Relaxed structures from a DFT study of O on N's site in GaAl7N8 (Cm)

They can include metastable forms and reference structures, such as a clean host or a free molecule. Learned potentials proposed many of the starting structures, and made any amorphous part.

A periodic cell (Al28Ga4N31O, net moment 1 μB), relaxed in DD-RSH-CAM:
64
Lattice="-5.0094 -6.2314 -5.3961 5.0094 -6.2314 5.3961 -5.0098 -6.2314 5.3975" pbc="T T T"
Al -5.003 -7.78 -2.718
N -4.374 -9.342 -1.856
Al -2.477 -9.354 -1.807
Al -7.507 -9.345 -1.812
N -4.401 -6.215 -1.818
Al -2.497 -6.234 -1.802
Al -2.488 -3.113 -1.796
N -6.931 -12.438 0.014
N -1.884 -9.359 0.006
N -6.938 -9.332 -0.02
Ga -4.988 -9.344 -0.021
Al -4.998 -6.229 -0.003
N -1.956 -6.235 -0.002
N -1.906 -3.13 0.001
Al -7.414 -10.862 0.933
N -4.391 -10.936 0.916
Al -2.484 -10.932 0.883
N -4.384 -7.762 0.901
Al -2.492 -7.797 0.905
N 0.613 -7.798 0.912
Al -2.506 -4.677 0.904
N 0.616 -4.638 0.913
N 0.611 -1.601 0.904
O 0.837 -10.528 1.139
N -6.908 -14.019 2.704
Al -5.009 -14.024 2.714
N -1.897 -14.025 2.687
N -6.877 -10.91 2.724
Al -4.983 -10.911 2.702
N -1.871 -10.901 2.682
Al 0.024 -10.871 2.732
Al -5.006 -7.806 2.675
N -1.897 -7.795 2.7
Al 0 -7.786 2.697
N -1.904 -4.669 2.697
Al -0.004 -4.667 2.688
N -4.38 -6.263 3.516
N -4.403 -15.587 3.616
N -4.369 -12.466 3.556
Al -2.471 -12.466 3.585
N -4.408 -9.353 3.588
Al -2.507 -9.346 3.584
N 0.622 -9.324 3.596
Al -2.491 -6.232 3.593
N 0.564 -6.226 3.582
Al 2.462 -6.25 3.559
Ga 4.911 -6.272 5.339
Al -4.989 -15.568 5.41
Ga -5.01 -12.452 5.392
N -1.895 -12.458 5.388
Al -5.007 -9.352 5.389
N -1.968 -9.343 5.391
Ga -0.018 -9.348 5.415
N 2.937 -6.292 5.356
Al 0.012 -6.235 5.397
Al -2.5 -14.013 6.287
Al -2.501 -10.906 6.296
N 0.609 -10.94 6.325
Al -2.51 -7.778 6.299
N 0.585 -7.766 6.336
Al 2.475 -7.824 6.298
N -1.902 -14.03 8.077
N -1.905 -10.919 8.094
Al -0.001 -10.92 8.112
